Relaxed crystal structures

RbFe(SO4)2 (C2/m), relaxed in r2SCAN+U:
{"group": "C2/m", "cell": {"a": 8.773, "b": 5.118, "c": 8.281, "beta": 90.62}, "sites": [["Rb", "2a", 0, 0, 0], ["Fe", "2c", 0, 0, 0.5], ["S", "4i", 0.3187, 0, 0.2991], ["O", "4i", 0.1494, 0, 0.3174], ["O", "4i", 0.3536, 0, 0.1284], ["O", "8j", 0.1205, 0.2645, 0.6201]]}

Rb2FeO4 (P-3m1), relaxed in r2SCAN+U:
{"group": "P-3m1", "cell": {"a": 6.157, "c": 8.15}, "sites": [["Rb", "1a", 0, 0, 0], ["Rb", "1b", 0, 0, 0.5], ["Rb", "2d", "1/3", "2/3", 0.8234], ["Fe", "2d", "1/3", "2/3", 0.2919], ["O", "2d", "1/3", "2/3", 0.4903], ["O", "6i", 0.189, 0.811, 0.2195]]}

Rb3FeO4 (I-42m), relaxed in r2SCAN+U:
{"group": "I-42m", "cell": {"a": 6.791, "c": 7.346}, "sites": [["Fe", "2a", 0, 0, 0], ["Rb", "2b", 0, 0, 0.5], ["Rb", "4d", 0, 0.5, 0.25], ["O", "8i", 0.138, 0.138, 0.1496]]}

Rb2Fe2O5 (C2/m), relaxed in r2SCAN+U:
{"group": "C2/m", "cell": {"a": 10.619, "b": 3.522, "c": 7.245, "beta": 95.11}, "sites": [["Rb", "4i", 0.3922, 0, 0.1562], ["Fe", "4i", 0.1517, 0, 0.3927], ["O", "2c", 0, 0, 0.5], ["O", "4i", 0.1013, 0, 0.1642], ["O", "4i", 0.2694, 0, 0.6171]]}

FeO(SO4) (P4/n), relaxed in r2SCAN+U:
{"group": "P4/n", "origin": 2, "cell": {"a": 6.314, "c": 3.745}, "sites": [["Fe", "2c", 0.25, 0.25, 0.1766], ["S", "2a", 0.25, 0.75, 0], ["O", "2c", 0.25, 0.25, 0.7105], ["O", "8g", 0.2985, 0.5643, 0.2248]]}

RbFeO2 (R-3m), relaxed in r2SCAN+U:
{"group": "R-3m", "cell": {"a": 3.149, "c": 18.92}, "sites": [["Rb", "3a", 0, 0, 0], ["Fe", "3b", 0, 0, 0.5], ["O", "6c", 0, 0, 0.2218]]}

Rb3Fe2O6 (Pm), relaxed in r2SCAN+U:
{"group": "Pm", "cell": {"a": 6.46, "b": 5.253, "c": 6.177, "beta": 106.61}, "sites": [["Rb", "1a", 0.808, 0, 0.491], ["Rb", "1a", 0.5318, 0, 0.9074], ["Rb", "1b", 0.2846, 0.5, 0.4926], ["Fe", "1a", 0.0994, 0, 0.069], ["Fe", "1b", 0.9694, 0.5, 0.947], ["O", "1a", 0.3484, 0, 0.2962], ["O", "1b", 0.7315, 0.5, 0.7417], ["O", "2c", 0.128, 0.2536, 0.863], ["O", "2c", 0.9312, 0.2559, 0.1427]]}

Rb3Fe2O6 (P1), relaxed in r2SCAN+U:
{"group": "P1", "cell": {"a": 5.25, "b": 6.178, "c": 6.462, "alpha": 73.34, "beta": 89.91, "gamma": 89.99}, "sites": [["Rb", "1a", 0, 0, 0], ["Rb", "1a", 0.0216, 0.5841, 0.7242], ["Rb", "1a", 0.5093, 0.5874, 0.2487], ["Fe", "1a", 0.0143, 0.1643, 0.4311], ["Fe", "1a", 0.5142, 0.04, 0.5629], ["O", "1a", 0.0095, 0.3912, 0.1838], ["O", "1a", 0.2688, 0.2281, 0.6111], ["O", "1a", 0.2715, 0.9709, 0.39], ["O", "1a", 0.5115, 0.8337, 0.8008], ["O", "1a", 0.7569, 0.243, 0.5916], ["O", "1a", 0.7635, 0.9448, 0.4162]]}
